Computed properties of CdAlAsS (R3m)

CdAlAsS was built from CdGaAsS (R3m; itself a constructed crystal) by replacing Ga by Al.

The geometry is from r2SCAN (VASP, 450 eV cutoff) under symmetry constraints. Values from the hybrid HSE06 (VASP) and PBEsol (VASP) follow a separate relaxation.

Computing times, on virtual CPUs of a shared Intel Xeon server
Method | k-points | One run
r2SCAN (VASP) | 8×8×8 | not given
PBEsol (VASP) | 8×8×8 | not given
rSCAN (GPAW) | 8×8×8 | 5 min on 2 CPUs
TASK (VASP) | 8×8×8 | not given
HSE06 (VASP) | 4×4×4 | not given
SOGGA11-X (VASP) | 4×4×4 | not given
One run is the wall time to compute the 4-atom cell from scratch, at fixed geometry with those k-points, plus any analysis of its bands, orbitals and charges, which differs between methods. Semilocal runs correct the energies, forces and stresses of HSE06 (VASP) and SOGGA11-X (VASP) for a coarse k-mesh, and a single run's time leaves them out.

The formation energy's elemental references include the S8 molecule. The thermal expansion is from quasi-harmonic theory to first order, for the perfect crystal. Against 74 measured crystals, r2SCAN's mean coefficient was typically 10% off, and one time in ten 30% or more. PBEsol's was no worse, at 9% and 21%. The phonons were computed in supercells, with k-meshes of their own. The learned potential's expansion is only a rough guide: typically 10% off PBEsol's, and at times a third or more. The HSE06 k-mesh is coarse, which can put its gap about 0.05 eV off.

Method | Band gap (eV) | Formation energy (eV/atom) | Volume per atom (Å³) | Mean linear thermal expansion coefficient at 300 K (10⁻⁶/K)
r2SCAN | 1.75 | −0.753 | 23.85 | 5.21
HSE06 | 2.15 | −0.725 | 23.90 | n/a
PBEsol | 1.18 | −0.567 | 23.61 | 4.85

In r2SCAN the gap is direct; the valence edge is mainly As p. SOGGA11-X typically makes a semiconductor's gap 1.6 eV too wide. The hybrid SOGGA11-X in the program VASP disagrees on the band gap, giving 3.88 eV. TASK in the program VASP disagrees on the band gap, giving 2.70 eV.

At 0 K, r2SCAN finds no imaginary vibration at the zone centre.

The crystal is trigonal, R3m (No. 160, hexagonal axes), with a = 4.056 Å, c = 20.088 Å. Its sites are S 3a (0, 0, 0.6152); Al 3a (0, 0, 0.5015); As 3a (0, 0, 0.1306); Cd 3a (0, 0, 0.0013).